Relaxed structures from a DFT study of these cases:
- p-toluidine adsorbed on amorphous Si3N4 with 4.3 NH2 and 4.3 NH per nm²
- the reaction toluidine → C7H8N* + H* (by N-H scission, opening one of the surface's Si-N bonds; toluidine = p-toluidine) on amorphous Si3N4 with 4.3 NH2 and 4.3 NH per nm²
- the reaction NH2* + toluidine → C7H8N* + NH3 (toluidine = p-toluidine) on amorphous Si3N4 with 4.3 NH2 and 4.3 NH per nm²

They can include metastable forms and reference structures, such as a clean host or a free molecule. Learned potentials proposed many of the starting structures, and made any amorphous part.

A slab (C7H37N47Si31), relaxed in r2SCAN+rVV10 with the first 39 atoms held:
122
Lattice="10.7284 0 0 0.5929 10.8538 0 0 0 30" pbc="T T F"
H 2.188 4.547 6
H 5.754 2.33 6.18
H 10.494 4.26 6.169
H 3.997 7.335 6.398
H 6.981 8.052 6.418
H 3.483 2.948 6.589
H 6.258 10.457 6.727
H 5.228 4.858 6.786
Si 1.007 4.578 6.898
H 1.956 8.568 7.009
H 10.335 1.802 7.178
N 3.734 6.919 7.282
Si 5.192 1.868 7.478
N 3.711 2.662 7.536
N 8.811 6.255 7.483
H 2.967 10.382 7.474
N 5.474 0.144 7.553
H 8.732 0.884 7.606
H 11.187 8.916 7.608
N 0.959 6.191 7.706
Si 7.428 7.49 7.714
N 8.138 0.096 7.828
Si 4.791 5.75 7.882
Si 2.231 7.385 7.867
N 10.335 8.554 8.019
N 1.193 3.546 8.276
Si 10.277 6.88 8.401
N 3.258 10.443 8.433
Si 10.619 2.415 8.501
N 6.178 6.616 8.522
Si 6.696 0.455 8.708
N 6.376 2.136 8.84
Si 2.89 3.427 8.774
Si 9.291 9.658 8.783
Si 8.696 4.95 8.914
N 7.897 8.588 8.904
N 9.094 3.269 8.985
N 3.942 4.813 9.137
N 2.371 7.853 9.543
Si 2.257 0.794 9.617
N 0.535 1.142 9.573
Si 3.484 9.261 9.631
Si 7.498 3.029 9.839
N 9.804 5.958 9.785
N 7.273 4.739 9.89
N 3.079 2.257 9.991
N 4.978 8.628 10.006
Si 6.638 8.912 10.038
Si 6.426 6.2 10.218
N 7.096 10.527 10.337
N 9.641 10.524 10.319
Si 3.918 5.1 10.821
N 3.415 10.557 10.812
Si 10.517 0.277 10.911
Si 1.963 7.066 11.099
N 7.042 7.588 11.096
N 5.013 6.284 11.249
N 2.292 5.346 11.264
Si 10.035 5.74 11.448
N 7.789 2.461 11.464
Si 8.414 10.338 11.504
Si 3.648 2.448 11.615
N 4.632 3.791 11.592
Si 4.703 7.945 11.621
N 0.951 9.69 11.629
N 10.531 4.112 11.831
N 11.107 7.054 11.754
N 3.031 7.993 12.141
N 4.731 1.269 12.238
N 10.466 1.355 12.296
Si 9.429 2.786 12.29
Si 4.368 10.707 12.267
Si 1.469 4.262 12.394
Si 10.627 8.568 12.418
N 8.95 8.867 12.382
Si 6.436 1.782 12.531
H 5.067 4.035 12.474
N 8.718 6.016 12.502
N 2.221 2.693 12.568
Si 7.91 7.503 12.555
N 5.262 9.283 12.591
Si 2.144 9.364 12.836
N 7.356 0.386 12.895
Si 1.269 1.412 13.246
H 8.618 5.34 13.252
N 2.933 10.83 13.324
H 5.689 9.097 13.494
H 7.644 10.609 13.63
N 6.193 2.844 13.849
N 9.001 3.241 13.913
N 0.867 8.777 13.882
N 1.622 4.976 13.952
N 7.017 7.603 14.025
H 6.867 3.53 14.148
H 1.306 5.929 14.06
H 6.459 6.804 14.299
H 5.324 2.847 14.357
H 9.851 3.457 14.426
H 8.852 0.396 14.504
H 8.515 2.537 14.457
H 1.01 8.042 14.561
H 1.347 4.405 14.739
N 0.821 1.898 14.839
H 7.507 7.961 14.837
H 10.524 10.131 15.029
H 10.78 1.391 15.271
N 9.787 10.77 15.334
H 1.606 1.878 15.48
H 6.687 0.774 15.622
C 8.763 10.112 16.008
C 7.473 10.663 16.083
H 9.984 8.46 16.635
C 8.991 8.895 16.66
C 6.454 9.993 16.742
H 5.463 10.437 16.766
H 4.843 7.624 17.319
C 7.962 8.244 17.331
C 6.669 8.766 17.373
H 8.169 7.299 17.822
C 5.546 8.035 18.05
H 5.919 7.207 18.653
H 4.975 8.698 18.703

A slab (C7H37N47Si31), relaxed in r2SCAN+rVV10 with the first 39 atoms held:
122
Lattice="10.7284 0 0 0.5929 10.8538 0 0 0 30" pbc="T T F"
H 2.188 4.547 6
H 5.754 2.33 6.18
H 10.494 4.26 6.169
H 3.997 7.335 6.398
H 6.981 8.052 6.418
H 3.483 2.948 6.589
H 6.258 10.457 6.727
H 5.228 4.858 6.786
Si 1.007 4.578 6.898
H 1.956 8.568 7.009
H 10.335 1.802 7.178
N 3.734 6.919 7.282
Si 5.192 1.868 7.478
N 3.711 2.662 7.536
N 8.811 6.255 7.483
H 2.967 10.382 7.474
N 5.474 0.144 7.553
H 8.732 0.884 7.606
H 11.187 8.916 7.608
N 0.959 6.191 7.706
Si 7.428 7.49 7.714
N 8.138 0.096 7.828
Si 4.791 5.75 7.882
Si 2.231 7.385 7.867
N 10.335 8.554 8.019
N 1.193 3.546 8.276
Si 10.277 6.88 8.401
N 3.258 10.443 8.433
Si 10.619 2.415 8.501
N 6.178 6.616 8.522
Si 6.696 0.455 8.708
N 6.376 2.136 8.84
Si 2.89 3.427 8.774
Si 9.291 9.658 8.783
Si 8.696 4.95 8.914
N 7.897 8.588 8.904
N 9.094 3.269 8.985
N 3.942 4.813 9.137
N 2.371 7.853 9.543
Si 2.264 0.796 9.616
N 0.542 1.139 9.56
Si 3.487 9.261 9.629
Si 7.496 3.029 9.838
N 9.802 5.963 9.786
N 7.274 4.741 9.892
N 3.078 2.265 10.001
N 4.981 8.625 9.996
Si 6.64 8.918 10.041
Si 6.426 6.201 10.218
N 7.103 10.531 10.343
N 9.645 10.525 10.311
Si 3.92 5.098 10.822
N 3.428 10.56 10.807
Si 10.525 0.269 10.893
Si 1.965 7.072 11.102
N 7.032 7.592 11.106
N 5.011 6.284 11.247
N 2.299 5.348 11.285
Si 10.033 5.745 11.447
N 7.789 2.455 11.454
Si 8.426 10.338 11.508
Si 3.658 2.45 11.624
N 4.639 3.796 11.606
Si 4.709 7.946 11.615
N 0.966 9.681 11.602
N 10.523 4.107 11.811
N 11.112 7.051 11.764
N 3.036 7.999 12.134
N 4.741 1.27 12.239
N 10.483 1.357 12.266
Si 9.426 2.771 12.269
Si 4.382 10.707 12.261
Si 1.451 4.253 12.377
Si 10.639 8.577 12.419
N 8.967 8.862 12.36
Si 6.45 1.771 12.549
H 5.053 4.069 12.489
N 8.724 6.023 12.51
N 2.228 2.702 12.587
Si 7.922 7.513 12.553
N 5.261 9.281 12.586
Si 2.146 9.374 12.828
N 7.384 0.385 12.894
Si 1.268 1.4 13.223
H 8.593 5.327 13.238
N 2.944 10.838 13.314
H 5.785 9.121 13.443
H 7.864 10.677 13.726
N 6.225 2.797 13.898
N 8.998 3.216 13.892
N 0.865 8.821 13.87
N 1.518 4.951 13.972
H 1.105 5.874 14.046
N 7.069 7.684 14.038
H 6.849 3.566 14.089
H 5.297 2.981 14.245
H 6.368 7.011 14.327
H 8.466 2.52 14.404
H 9.838 3.398 14.431
H 3.213 7.068 14.58
H 0.967 8.18 14.643
H 1.116 4.346 14.681
N 0.777 1.832 14.83
H 7.618 7.942 14.846
H 3.31 4.76 14.919
H 10.705 1.302 15.154
N 4.193 4.78 15.434
C 3.925 7.184 15.388
H 3.809 9.318 15.391
H 1.522 1.7 15.506
C 4.277 8.446 15.841
C 4.517 6.038 15.935
H 4.279 4.034 16.108
H 5.628 10.712 16.485
C 5.235 8.625 16.839
C 5.479 6.207 16.937
C 5.605 10.001 17.314
H 5.962 5.336 17.368
C 5.826 7.48 17.373
H 6.584 10.007 17.794
H 4.882 10.38 18.044
H 6.58 7.582 18.148

A slab (C7H37N47Si31), relaxed in r2SCAN+rVV10 with the first 39 atoms held:
122
Lattice="10.7284 0 0 0.5929 10.8538 0 0 0 30" pbc="T T F"
H 2.188 4.547 6
H 5.754 2.33 6.18
H 10.494 4.26 6.169
H 3.997 7.335 6.398
H 6.981 8.052 6.418
H 3.483 2.948 6.589
H 6.258 10.457 6.727
H 5.228 4.858 6.786
Si 1.007 4.578 6.898
H 1.956 8.568 7.009
H 10.335 1.802 7.178
N 3.734 6.919 7.282
Si 5.192 1.868 7.478
N 3.711 2.662 7.536
N 8.811 6.255 7.483
H 2.967 10.382 7.474
N 5.474 0.144 7.553
H 8.732 0.884 7.606
H 11.187 8.916 7.608
N 0.959 6.191 7.706
Si 7.428 7.49 7.714
N 8.138 0.096 7.828
Si 4.791 5.75 7.882
Si 2.231 7.385 7.867
N 10.335 8.554 8.019
N 1.193 3.546 8.276
Si 10.277 6.88 8.401
N 3.258 10.443 8.433
Si 10.619 2.415 8.501
N 6.178 6.616 8.522
Si 6.696 0.455 8.708
N 6.376 2.136 8.84
Si 2.89 3.427 8.774
Si 9.291 9.658 8.783
Si 8.696 4.95 8.914
N 7.897 8.588 8.904
N 9.094 3.269 8.985
N 3.942 4.813 9.137
N 2.371 7.853 9.543
Si 2.261 0.795 9.618
N 0.538 1.136 9.561
Si 3.486 9.261 9.63
Si 7.497 3.029 9.837
N 9.8 5.964 9.784
N 7.275 4.741 9.894
N 3.072 2.265 10.005
N 4.979 8.628 10
Si 6.638 8.917 10.038
Si 6.421 6.2 10.215
N 7.101 10.53 10.344
N 9.645 10.515 10.317
Si 3.919 5.096 10.822
N 3.425 10.558 10.81
Si 10.524 0.265 10.898
Si 1.965 7.071 11.101
N 7.03 7.59 11.102
N 5.008 6.286 11.238
N 2.294 5.347 11.268
Si 10.035 5.744 11.442
N 7.793 2.453 11.451
Si 8.423 10.33 11.511
Si 3.657 2.452 11.63
N 4.632 3.797 11.606
Si 4.706 7.943 11.618
N 0.962 9.679 11.612
N 10.522 4.105 11.795
N 11.11 7.051 11.759
N 3.035 7.993 12.146
N 4.74 1.27 12.247
N 10.486 1.356 12.269
Si 9.431 2.77 12.265
Si 4.378 10.707 12.267
Si 1.446 4.258 12.368
Si 10.634 8.572 12.424
N 8.956 8.854 12.376
Si 6.455 1.775 12.543
H 5.084 4.032 12.485
N 8.741 6.025 12.521
Si 7.913 7.501 12.548
N 2.227 2.712 12.598
N 5.254 9.276 12.597
Si 2.142 9.37 12.838
N 7.382 0.381 12.894
Si 1.268 1.404 13.232
H 8.563 5.3 13.208
N 2.94 10.836 13.317
H 5.801 9.128 13.439
H 7.876 10.68 13.731
N 6.23 2.871 13.82
N 9.019 3.224 13.892
N 1.501 5.017 13.933
N 0.86 8.811 13.877
H 0.977 5.882 13.993
N 7.002 7.597 14.023
H 6.932 3.531 14.115
H 6.307 6.864 14.158
H 3.386 5.769 14.333
H 8.532 2.507 14.417
H 5.445 2.81 14.449
H 9.87 3.432 14.405
H 0.969 8.144 14.627
H 1.252 4.413 14.708
N 0.782 1.85 14.833
N 4.244 5.978 14.849
H 7.586 7.636 14.85
H 3.343 3.497 15.02
H 4.285 6.954 15.112
H 10.736 1.302 15.188
H 1.536 1.789 15.507
C 3.964 3.792 15.859
C 4.48 5.095 15.897
H 3.879 1.869 16.791
C 4.275 2.879 16.859
C 5.303 5.441 16.975
H 5.716 6.445 17.027
C 5.097 3.216 17.932
C 5.601 4.518 17.966
H 5.181 1.213 18.714
H 6.244 4.816 18.787
C 5.416 2.233 19.021
H 6.472 2.267 19.295
H 4.843 2.442 19.929

A slab (C7H37N47Si31), relaxed in r2SCAN+rVV10 with the first 39 atoms held:
122
Lattice="10.7284 0 0 0.5929 10.8538 0 0 0 30" pbc="T T F"
H 2.188 4.547 6
H 5.754 2.33 6.18
H 10.494 4.26 6.169
H 3.997 7.335 6.398
H 6.981 8.052 6.418
H 3.483 2.948 6.589
H 6.258 10.457 6.727
H 5.228 4.858 6.786
Si 1.007 4.578 6.898
H 1.956 8.568 7.009
H 10.335 1.802 7.178
N 3.734 6.919 7.282
Si 5.192 1.868 7.478
N 3.711 2.662 7.536
N 8.811 6.255 7.483
H 2.967 10.382 7.474
N 5.474 0.144 7.553
H 8.732 0.884 7.606
H 11.187 8.916 7.608
N 0.959 6.191 7.706
Si 7.428 7.49 7.714
N 8.138 0.096 7.828
Si 4.791 5.75 7.882
Si 2.231 7.385 7.867
N 10.335 8.554 8.019
N 1.193 3.546 8.276
Si 10.277 6.88 8.401
N 3.258 10.443 8.433
Si 10.619 2.415 8.501
N 6.178 6.616 8.522
Si 6.696 0.455 8.708
N 6.376 2.136 8.84
Si 2.89 3.427 8.774
Si 9.291 9.658 8.783
Si 8.696 4.95 8.914
N 7.897 8.588 8.904
N 9.094 3.269 8.985
N 3.942 4.813 9.137
N 2.371 7.853 9.543
Si 2.263 0.795 9.617
N 0.542 1.14 9.56
Si 3.486 9.26 9.629
Si 7.496 3.03 9.838
N 9.801 5.962 9.786
N 7.274 4.741 9.891
N 3.075 2.264 10.002
N 4.979 8.624 9.998
Si 6.638 8.917 10.039
Si 6.424 6.201 10.218
N 7.1 10.531 10.343
N 9.643 10.532 10.309
Si 3.917 5.097 10.821
N 3.428 10.558 10.809
Si 10.524 0.273 10.893
Si 1.963 7.066 11.1
N 7.029 7.592 11.105
N 5.011 6.281 11.248
N 2.293 5.343 11.268
Si 10.034 5.743 11.448
N 7.787 2.46 11.459
Si 8.426 10.339 11.504
Si 3.654 2.448 11.626
N 4.635 3.793 11.599
Si 4.707 7.943 11.617
N 0.965 9.681 11.593
N 10.528 4.113 11.823
N 11.111 7.051 11.763
N 3.033 7.993 12.138
N 4.741 1.267 12.24
N 10.483 1.359 12.268
Si 9.431 2.776 12.277
Si 4.381 10.703 12.265
Si 1.459 4.263 12.393
Si 10.638 8.579 12.413
N 8.966 8.864 12.353
Si 6.45 1.77 12.541
H 5.082 4.045 12.472
N 8.721 6.021 12.507
Si 7.924 7.514 12.547
N 2.23 2.705 12.598
N 5.252 9.273 12.598
Si 2.142 9.374 12.82
N 7.384 0.385 12.893
Si 1.268 1.4 13.23
H 8.594 5.332 13.242
N 2.943 10.833 13.316
H 5.811 9.114 13.432
H 7.865 10.676 13.723
N 6.205 2.818 13.869
N 9.002 3.221 13.902
N 0.859 8.827 13.864
N 1.559 4.989 13.964
N 7.072 7.686 14.035
H 6.84 3.555 14.129
H 1.007 5.827 14.1
H 5.315 2.844 14.336
H 6.445 6.948 14.34
H 8.498 2.51 14.42
H 9.846 3.428 14.428
H 0.951 8.185 14.638
H 1.4 4.351 14.734
H 3 6.883 14.653
N 0.775 1.814 14.836
H 7.635 7.954 14.831
H 10.704 1.281 15.159
H 4.263 4.953 15.24
H 3.293 8.4 15.313
H 1.517 1.694 15.516
N 3.306 7.402 15.468
C 4.883 5.603 15.851
C 4.478 6.932 16.039
H 6.347 4.102 16.28
C 6.052 5.136 16.435
C 5.273 7.757 16.842
H 8.881 5.231 17.007
H 4.975 8.788 17.002
C 6.866 5.96 17.215
C 6.442 7.274 17.411
C 8.154 5.45 17.793
H 7.046 7.94 18.02
H 8.003 4.527 18.357
H 8.603 6.182 18.464

A slab (C7H37N47Si31), relaxed in r2SCAN+rVV10 with the first 39 atoms held:
122
Lattice="10.7284 0 0 0.5929 10.8538 0 0 0 30" pbc="T T F"
H 2.188 4.547 6
H 5.754 2.33 6.18
H 10.494 4.26 6.169
H 3.997 7.335 6.398
H 6.981 8.052 6.418
H 3.483 2.948 6.589
H 6.258 10.457 6.727
H 5.228 4.858 6.786
Si 1.007 4.578 6.898
H 1.956 8.568 7.009
H 10.335 1.802 7.178
N 3.734 6.919 7.282
Si 5.192 1.868 7.478
N 3.711 2.662 7.536
N 8.811 6.255 7.483
H 2.967 10.382 7.474
N 5.474 0.144 7.553
H 8.732 0.884 7.606
H 11.187 8.916 7.608
N 0.959 6.191 7.706
Si 7.428 7.49 7.714
N 8.138 0.096 7.828
Si 4.791 5.75 7.882
Si 2.231 7.385 7.867
N 10.335 8.554 8.019
N 1.193 3.546 8.276
Si 10.277 6.88 8.401
N 3.258 10.443 8.433
Si 10.619 2.415 8.501
N 6.178 6.616 8.522
Si 6.696 0.455 8.708
N 6.376 2.136 8.84
Si 2.89 3.427 8.774
Si 9.291 9.658 8.783
Si 8.696 4.95 8.914
N 7.897 8.588 8.904
N 9.094 3.269 8.985
N 3.942 4.813 9.137
N 2.371 7.853 9.543
Si 2.253 0.796 9.613
N 0.533 1.139 9.565
Si 3.473 9.263 9.639
Si 7.498 3.029 9.843
N 9.794 5.973 9.786
N 7.28 4.749 9.906
N 3.071 2.26 9.994
N 4.976 8.644 9.991
Si 6.626 8.932 10.009
Si 6.404 6.201 10.216
N 7.105 10.533 10.343
N 9.652 10.513 10.311
Si 3.918 5.079 10.824
N 3.396 10.564 10.814
Si 10.53 0.26 10.906
Si 1.996 7.07 11.115
N 6.941 7.637 11.14
N 4.993 6.275 11.224
N 2.302 5.337 11.294
Si 10.044 5.75 11.443
N 7.796 2.443 11.453
Si 8.434 10.309 11.498
Si 3.652 2.439 11.618
N 4.638 3.775 11.588
Si 4.78 7.946 11.626
N 0.955 9.666 11.618
N 10.51 4.108 11.791
N 0.405 7.04 11.766
N 3.077 8.013 12.143
N 4.725 1.246 12.234
N 10.485 1.344 12.285
Si 9.437 2.757 12.272
N 8.952 8.822 12.334
Si 4.332 10.702 12.28
Si 1.428 4.234 12.371
Si 10.631 8.553 12.42
Si 6.44 1.756 12.534
H 5.123 3.987 12.459
N 8.762 6.043 12.538
N 2.217 2.696 12.575
Si 7.885 7.486 12.562
N 5.222 9.279 12.697
Si 2.134 9.347 12.845
N 7.314 0.319 12.87
H 6.185 9.56 12.854
H 8.41 5.246 13.057
Si 1.285 1.398 13.266
N 2.912 10.813 13.332
N 6.206 2.898 13.77
H 8.044 10.791 13.794
N 9.04 3.229 13.899
N 0.847 8.789 13.88
N 1.31 4.821 14.01
N 6.947 7.384 13.983
H 6.991 3.412 14.139
H 0.955 5.766 14.09
H 6.129 7.932 14.194
H 9.806 3.747 14.316
H 5.446 2.771 14.424
H 8.752 2.493 14.534
H 2.184 4.763 14.521
H 0.951 8.114 14.623
H 7.277 6.842 14.764
N 1 1.763 14.927
H 0.714 2.713 15.125
H 0.419 1.105 15.431
H 4.995 10.564 15.363
H 7.149 9.389 15.582
H 9.9 10.111 15.684
H 3.102 1.736 15.772
C 5.233 0.188 15.873
C 7.043 10.388 15.995
N 3.929 2.219 16.111
C 5.075 1.485 16.377
C 7.554 0.131 16.609
C 9.468 10.272 16.679
H 3.711 2.947 16.772
C 6.159 2.072 17.04
C 7.373 1.407 17.144
H 9.365 9.285 17.137
H 10.189 10.835 17.274
H 6.058 3.079 17.434
H 8.201 1.895 17.649

A slab (C7H37N47Si31), relaxed in r2SCAN+rVV10 with the first 39 atoms held:
122
Lattice="10.7284 0 0 0.5929 10.8538 0 0 0 30" pbc="T T F"
H 2.188 4.547 6
H 5.754 2.33 6.18
H 10.494 4.26 6.169
H 3.997 7.335 6.398
H 6.981 8.052 6.418
H 3.483 2.948 6.589
H 6.258 10.457 6.727
H 5.228 4.858 6.786
Si 1.007 4.578 6.898
H 1.956 8.568 7.009
H 10.335 1.802 7.178
N 3.734 6.919 7.282
Si 5.192 1.868 7.478
N 3.711 2.662 7.536
N 8.811 6.255 7.483
H 2.967 10.382 7.474
N 5.474 0.144 7.553
H 8.732 0.884 7.606
H 11.187 8.916 7.608
N 0.959 6.191 7.706
Si 7.428 7.49 7.714
N 8.138 0.096 7.828
Si 4.791 5.75 7.882
Si 2.231 7.385 7.867
N 10.335 8.554 8.019
N 1.193 3.546 8.276
Si 10.277 6.88 8.401
N 3.258 10.443 8.433
Si 10.619 2.415 8.501
N 6.178 6.616 8.522
Si 6.696 0.455 8.708
N 6.376 2.136 8.84
Si 2.89 3.427 8.774
Si 9.291 9.658 8.783
Si 8.696 4.95 8.914
N 7.897 8.588 8.904
N 9.094 3.269 8.985
N 3.942 4.813 9.137
N 2.371 7.853 9.543
Si 2.255 0.796 9.612
N 0.534 1.138 9.56
Si 3.473 9.263 9.638
Si 7.497 3.03 9.842
N 9.791 5.978 9.787
N 7.279 4.749 9.905
N 3.069 2.262 9.998
N 4.975 8.642 9.989
Si 6.625 8.932 10.008
Si 6.404 6.201 10.217
N 7.103 10.534 10.341
N 9.651 10.517 10.305
Si 3.917 5.075 10.827
N 3.399 10.564 10.812
Si 10.527 0.262 10.898
Si 1.999 7.066 11.114
N 6.936 7.641 11.146
N 4.995 6.272 11.225
N 2.3 5.334 11.293
Si 10.046 5.755 11.442
N 7.791 2.451 11.456
Si 8.434 10.306 11.491
Si 3.64 2.436 11.627
N 4.626 3.774 11.605
Si 4.785 7.944 11.625
N 0.957 9.672 11.615
N 10.512 4.113 11.78
N 0.41 7.041 11.766
N 3.08 8.01 12.14
N 4.724 1.247 12.233
N 10.469 1.351 12.27
Si 9.437 2.77 12.261
N 8.961 8.824 12.318
Si 4.336 10.7 12.277
Si 1.427 4.234 12.38
Si 10.636 8.556 12.415
Si 6.437 1.754 12.53
H 5.092 3.986 12.486
N 8.759 6.049 12.534
N 2.199 2.682 12.584
Si 7.891 7.497 12.566
N 5.224 9.279 12.695
Si 2.137 9.343 12.84
H 6.188 9.565 12.843
N 7.291 0.301 12.863
H 8.434 5.258 13.077
Si 1.262 1.376 13.255
N 2.914 10.81 13.326
N 6.235 2.895 13.771
H 8.102 10.809 13.785
N 9.078 3.263 13.891
N 0.851 8.79 13.877
N 1.316 4.811 14.013
N 6.99 7.447 14.013
H 7.018 3.459 14.065
H 1.07 5.787 14.116
H 6.143 7.953 14.206
H 9.838 3.802 14.298
H 5.589 2.694 14.522
H 8.713 2.588 14.551
H 2.131 4.604 14.581
H 0.953 8.107 14.612
H 7.291 6.862 14.773
N 0.91 1.602 14.936
H 0.147 2.222 15.167
H 3.63 0.473 15.381
H 0.76 0.711 15.397
H 6.283 10 15.4
H 8.854 0.247 15.7
C 5.687 0.119 15.882
C 4.513 0.86 15.878
H 2.506 2.471 15.995
H 8.55 9.637 16.071
N 3.345 2.926 16.353
C 8.731 10.66 16.406
C 6.858 0.591 16.475
C 4.47 2.126 16.476
C 6.793 1.835 17.108
C 5.629 2.589 17.118
H 3.184 3.581 17.101
H 9.232 10.615 17.376
H 7.678 2.228 17.602
H 5.619 3.562 17.599

A slab (C7H37N47Si31), relaxed in r2SCAN+rVV10 with the first 39 atoms held:
122
Lattice="10.7284 0 0 0.5929 10.8538 0 0 0 30" pbc="T T F"
H 2.188 4.547 6
H 5.754 2.33 6.18
H 10.494 4.26 6.169
H 3.997 7.335 6.398
H 6.981 8.052 6.418
H 3.483 2.948 6.589
H 6.258 10.457 6.727
H 5.228 4.858 6.786
Si 1.007 4.578 6.898
H 1.956 8.568 7.009
H 10.335 1.802 7.178
N 3.734 6.919 7.282
Si 5.192 1.868 7.478
N 3.711 2.662 7.536
N 8.811 6.255 7.483
H 2.967 10.382 7.474
N 5.474 0.144 7.553
H 8.732 0.884 7.606
H 11.187 8.916 7.608
N 0.959 6.191 7.706
Si 7.428 7.49 7.714
N 8.138 0.096 7.828
Si 4.791 5.75 7.882
Si 2.231 7.385 7.867
N 10.335 8.554 8.019
N 1.193 3.546 8.276
Si 10.277 6.88 8.401
N 3.258 10.443 8.433
Si 10.619 2.415 8.501
N 6.178 6.616 8.522
Si 6.696 0.455 8.708
N 6.376 2.136 8.84
Si 2.89 3.427 8.774
Si 9.291 9.658 8.783
Si 8.696 4.95 8.914
N 7.897 8.588 8.904
N 9.094 3.269 8.985
N 3.942 4.813 9.137
N 2.371 7.853 9.543
Si 2.252 0.784 9.638
N 0.535 1.139 9.56
Si 3.503 9.254 9.623
Si 7.462 3.051 9.825
N 9.809 5.97 9.787
N 7.274 4.754 9.868
N 3.037 2.273 10.019
N 5.002 8.621 9.987
Si 6.666 8.915 10.055
Si 6.445 6.208 10.208
N 9.662 10.43 10.305
N 7.12 10.535 10.347
Si 3.929 5.087 10.832
N 3.445 10.544 10.828
Si 10.483 0.305 10.877
Si 1.995 7.063 11.126
N 7.106 7.567 11.082
N 5.033 6.278 11.241
N 2.312 5.325 11.339
Si 10.077 5.793 11.443
N 7.678 2.573 11.463
Si 8.443 10.34 11.525
Si 3.663 2.437 11.621
N 4.645 3.782 11.592
Si 4.725 7.931 11.593
N 1 9.829 11.728
N 10.526 4.143 11.809
N 0.407 7.126 11.753
N 10.127 1.417 12.109
N 3.07 8.014 12.144
N 4.789 1.268 12.169
Si 9.307 2.894 12.236
Si 4.523 10.661 12.206
Si 1.429 4.172 12.426
N 8.996 8.89 12.442
Si 6.447 1.81 12.541
H 5.097 3.991 12.48
N 8.789 6.052 12.535
Si 10.693 8.641 12.466
N 5.421 9.234 12.496
Si 7.955 7.522 12.555
N 2.287 2.647 12.701
N 7.372 0.416 12.877
Si 2.247 9.432 12.855
H 10.401 1.099 13.033
H 8.612 5.338 13.234
H 5.746 9.06 13.443
N 3.269 10.714 13.442
H 7.946 10.769 13.752
N 6.14 2.847 13.871
N 9.006 3.301 13.893
N 0.962 8.85 13.914
Si 2.216 1.442 14.006
N 1.295 4.829 14.031
N 7.047 7.584 14.042
H 0.69 5.64 14.095
H 6.881 3.372 14.307
H 9.843 3.657 14.346
H 6.505 6.755 14.256
H 5.406 2.543 14.502
H 8.642 2.562 14.484
H 2.176 5.072 14.469
H 0.446 0.064 14.601
H 1.112 8.121 14.6
N 0.709 1.035 14.781
H 7.613 7.809 14.85
N 3.343 2.027 15.177
H 3.377 3.03 15.287
C 10.691 1.542 15.84
H 9.925 10.733 15.782
H 3.317 1.59 16.089
H 1.083 3.348 16.149
C 9.564 0.822 16.271
C 0.246 2.751 16.481
C 8.75 1.306 17.281
C 10.147 3.222 17.493
H 7.88 0.729 17.581
C 9.019 2.521 17.915
H 10.385 4.171 17.963
H 7.082 3.014 18.724
C 8.135 3.033 19.015
H 8.391 4.058 19.282
H 8.228 2.424 19.919

A slab (H28N46Si31), relaxed in r2SCAN+rVV10 with the first 39 atoms held:
105
Lattice="10.7284 0 0 0.5929 10.8538 0 0 0 30" pbc="T T F"
H 2.188 4.547 6
H 5.754 2.33 6.18
H 10.494 4.26 6.169
H 3.997 7.335 6.398
H 6.981 8.052 6.418
H 3.483 2.948 6.589
H 6.258 10.457 6.727
H 5.228 4.858 6.786
Si 1.007 4.578 6.898
H 1.956 8.568 7.009
H 10.335 1.802 7.178
N 3.734 6.919 7.282
Si 5.192 1.868 7.478
N 3.711 2.662 7.536
N 8.811 6.255 7.483
H 2.967 10.382 7.474
N 5.474 0.144 7.553
H 8.732 0.884 7.606
H 11.187 8.916 7.608
N 0.959 6.191 7.706
Si 7.428 7.49 7.714
N 8.138 0.096 7.828
Si 4.791 5.75 7.882
Si 2.231 7.385 7.867
N 10.335 8.554 8.019
N 1.193 3.546 8.276
Si 10.277 6.88 8.401
N 3.258 10.443 8.433
Si 10.619 2.415 8.501
N 6.178 6.616 8.522
Si 6.696 0.455 8.708
N 6.376 2.136 8.84
Si 2.89 3.427 8.774
Si 9.291 9.658 8.783
Si 8.696 4.95 8.914
N 7.897 8.588 8.904
N 9.094 3.269 8.985
N 3.942 4.813 9.137
N 2.371 7.853 9.543
Si 2.262 0.795 9.617
N 0.54 1.136 9.56
Si 3.485 9.262 9.629
Si 7.498 3.028 9.839
N 9.795 5.971 9.783
N 7.276 4.74 9.896
N 3.079 2.261 9.998
N 4.979 8.625 9.998
Si 6.638 8.918 10.039
Si 6.423 6.198 10.214
N 7.103 10.531 10.345
N 9.649 10.52 10.317
Si 3.921 5.09 10.826
N 3.427 10.559 10.809
Si 10.531 0.269 10.903
Si 1.964 7.061 11.102
N 7.033 7.589 11.098
N 5.012 6.281 11.247
N 2.296 5.337 11.284
Si 10.03 5.746 11.437
N 7.794 2.455 11.458
Si 8.427 10.338 11.51
Si 3.651 2.447 11.627
N 4.635 3.788 11.601
Si 4.703 7.942 11.612
N 0.963 9.676 11.613
N 10.511 4.11 11.776
N 11.109 7.046 11.761
N 3.036 7.984 12.143
N 4.74 1.269 12.249
N 10.498 1.358 12.271
Si 9.449 2.761 12.266
Si 4.378 10.703 12.266
Si 1.426 4.235 12.368
Si 10.637 8.571 12.423
N 8.959 8.859 12.374
Si 6.456 1.772 12.543
H 5.105 4.006 12.475
N 8.733 6.029 12.516
Si 7.916 7.51 12.541
N 2.213 2.698 12.578
N 5.266 9.274 12.583
Si 2.145 9.356 12.836
N 7.389 0.386 12.9
H 8.525 5.304 13.192
Si 1.293 1.384 13.272
N 2.947 10.81 13.321
H 5.756 9.114 13.456
H 7.867 10.672 13.726
N 6.22 2.889 13.82
N 9.084 3.225 13.908
N 0.863 8.796 13.877
N 1.292 4.833 13.995
N 7.028 7.626 14.033
H 1.064 5.816 14.082
H 7.024 3.37 14.201
H 6.387 6.867 14.235
H 9.855 3.766 14.294
H 8.866 2.456 14.53
H 5.489 2.707 14.49
H 2.072 4.61 14.598
H 0.974 8.112 14.61
H 7.617 7.767 14.843
N 0.986 1.647 14.932
H 0.343 2.349 15.257
H 0.95 0.815 15.5
